Relaxed surfaces of AlPd2 (Pnma)

Miller indices refer to the conventional cell with roughly a = 5.4 Å, b = 4.1 Å, c = 7.8 Å. A slab's termination, or an adsorbate's site, needn't be the most stable one. Unless it was free, the lattice is the bulk crystal's, which may come from another functional.

A (210) slab (20 Al and 40 Pd atoms), relaxed in r2SCAN:
60
Lattice="7.7997 0 0 0 9.7771 0 0 0 24.048" pbc="T T F"
Pd 6.207 3.697 7.214
Pd 5.493 8.586 7.214
Al 4.668 1.157 7.337
Al 7.031 6.045 7.337
Pd 7.216 1.063 7.45
Pd 4.484 5.951 7.45
Pd 3.431 3.305 7.735
Pd 0.469 8.194 7.735
Pd 2.216 0.757 7.83
Al 0.896 3.16 7.832
Pd 1.684 5.646 7.83
Al 3.003 8.048 7.832
Pd 5.573 2.215 9.436
Pd 6.126 7.103 9.436
Al 4.715 4.594 9.507
Al 6.985 9.483 9.507
Pd 7.297 4.523 9.588
Pd 4.402 9.411 9.588
Pd 0.53 1.844 9.988
Al 3.084 1.772 10.017
Al 0.816 6.661 10.017
Pd 3.369 6.733 9.988
Pd 2.239 4.174 10.13
Pd 1.661 9.063 10.13
Pd 6.142 0.7 11.662
Al 6.978 3.127 11.729
Pd 5.558 5.589 11.662
Al 4.722 8.015 11.729
Pd 4.417 3.019 11.852
Pd 7.283 7.908 11.852
Pd 3.383 0.366 12.196
Pd 0.517 5.255 12.196
Al 0.822 0.258 12.319
Al 3.078 5.147 12.319
Pd 1.658 2.685 12.386
Pd 2.242 7.573 12.386
Pd 6.139 4.099 13.918
Pd 5.561 8.988 13.918
Al 4.716 1.613 14.031
Al 6.984 6.502 14.031
Pd 7.269 1.541 14.06
Pd 4.43 6.429 14.06
Al 0.815 3.68 14.541
Pd 3.397 3.751 14.46
Pd 0.502 8.64 14.46
Al 3.085 8.568 14.541
Pd 2.226 1.17 14.612
Pd 1.673 6.059 14.612
Al 6.903 0.226 16.216
Pd 5.584 2.628 16.218
Al 4.796 5.114 16.216
Pd 6.115 7.517 16.218
Pd 4.368 0.08 16.313
Pd 7.331 4.969 16.313
Pd 0.584 2.322 16.598
Pd 3.316 7.211 16.598
Al 3.132 2.228 16.712
Al 0.768 7.117 16.712
Pd 2.307 4.577 16.834
Pd 1.593 9.465 16.834

A (013) slab (20 Al and 40 Pd atoms), relaxed in r2SCAN:
60
Lattice="5.4218 0 0 0 14.4836 0 0 0 23.5505" pbc="T T F"
Pd 2.969 1.358 7.311
Pd 3.658 6.239 7.312
Pd 5.164 8.599 7.311
Pd 4.475 13.48 7.312
Al 4.433 3.804 7.369
Al 3.7 11.046 7.369
Pd 1.76 4.012 7.514
Pd 0.951 11.254 7.514
Pd 0.253 1.616 7.597
Al 1.121 6.48 7.564
Pd 2.458 8.858 7.597
Al 1.59 13.722 7.564
Al 4.373 0.436 9.407
Pd 5.211 5.179 9.374
Al 3.759 7.678 9.407
Pd 2.922 12.421 9.374
Pd 3.551 2.865 9.534
Pd 4.582 10.107 9.534
Pd 1.815 0.581 9.735
Al 1.002 2.995 9.681
Pd 0.896 7.823 9.735
Al 1.709 10.237 9.681
Pd 2.492 5.505 9.814
Pd 0.218 12.746 9.814
Pd 5.203 1.753 11.496
Pd 2.93 8.994 11.496
Al 3.773 4.258 11.644
Al 4.36 11.499 11.644
Pd 4.499 6.681 11.667
Pd 3.634 13.923 11.667
Pd 0.923 4.375 11.883
Al 1.649 6.798 11.906
Pd 1.788 11.616 11.883
Al 1.062 14.04 11.906
Pd 2.492 2.061 12.055
Pd 0.219 9.303 12.055
Pd 2.929 5.551 13.737
Pd 5.203 12.793 13.737
Pd 4.526 3.233 13.815
Pd 3.607 10.475 13.815
Al 3.713 0.819 13.87
Al 4.42 8.06 13.87
Pd 0.84 0.949 14.016
Pd 1.871 8.191 14.016
Al 1.662 3.378 14.143
Al 1.048 10.62 14.143
Pd 0.211 5.876 14.177
Pd 2.5 13.118 14.177
Pd 2.964 2.198 15.953
Al 4.301 4.575 15.986
Pd 3.662 7.043 16.036
Pd 5.168 9.44 15.953
Al 3.832 11.817 15.986
Pd 4.471 14.285 16.036
Al 1.722 0.01 16.182
Pd 0.258 2.457 16.24
Pd 1.764 4.817 16.238
Al 0.989 7.251 16.182
Pd 2.453 9.698 16.24
Pd 0.947 12.059 16.238

A (101) slab (12 Al and 24 Pd atoms), relaxed in r2SCAN:
36
Lattice="4.068 0 0 0 9.499 0 0 0 26.7632" pbc="T T F"
Pd 1.017 1.165 7.348
Pd 3.051 2.981 7.792
Pd 1.017 5.064 7.829
Al 3.051 6.489 7.782
Pd 1.017 7.928 8.104
Al 3.051 0.398 8.519
Al 1.017 2.916 9.278
Pd 3.051 4.877 9.759
Pd 1.017 0.401 10.082
Pd 3.051 7.885 10.106
Al 1.017 6.337 10.212
Pd 3.051 2.248 10.735
Pd 1.017 4.13 11.603
Al 3.051 0.063 12.075
Pd 3.051 5.997 12.246
Pd 1.017 8.027 12.193
Pd 1.017 1.485 12.612
Al 3.051 3.503 12.992
Al 1.017 5.996 13.771
Pd 3.051 8.014 14.152
Pd 1.017 3.502 14.517
Pd 3.051 1.472 14.57
Al 1.017 9.437 14.688
Pd 3.051 5.369 15.16
Pd 1.017 7.251 16.028
Al 3.051 3.162 16.552
Pd 1.017 1.614 16.658
Pd 3.051 9.098 16.681
Pd 1.017 4.622 17.005
Al 3.051 6.583 17.485
Al 1.017 9.101 18.244
Pd 3.051 1.571 18.659
Pd 3.051 4.435 18.934
Al 1.017 3.01 18.981
Pd 1.017 6.518 18.971
Pd 3.051 8.334 19.415

A (001) slab (8 Al and 16 Pd atoms), relaxed in r2SCAN:
24
Lattice="4.068 0 0 0 5.4218 0 0 0 29.2768" pbc="T T F"
Pd 1.017 0.208 7.301
Al 3.051 4.436 8.043
Pd 3.051 1.853 8.288
Pd 1.017 3.592 9.271
Al 1.017 1.096 9.618
Pd 3.051 5.181 10.484
Pd 3.051 2.468 11.039
Al 1.017 3.751 11.85
Pd 1.017 0.878 12.175
Pd 3.051 4.505 13.219
Al 3.051 1.635 13.508
Pd 1.017 2.928 14.331
Pd 1.017 0.217 14.946
Al 3.051 4.346 15.769
Pd 3.051 1.794 16.058
Pd 1.017 3.589 17.102
Al 1.017 1.04 17.427
Pd 3.051 5.179 18.238
Pd 3.051 2.471 18.793
Al 1.017 3.807 19.658
Pd 1.017 0.881 20.006
Pd 3.051 4.564 20.988
Al 3.051 1.725 21.234
Pd 1.017 2.919 21.976
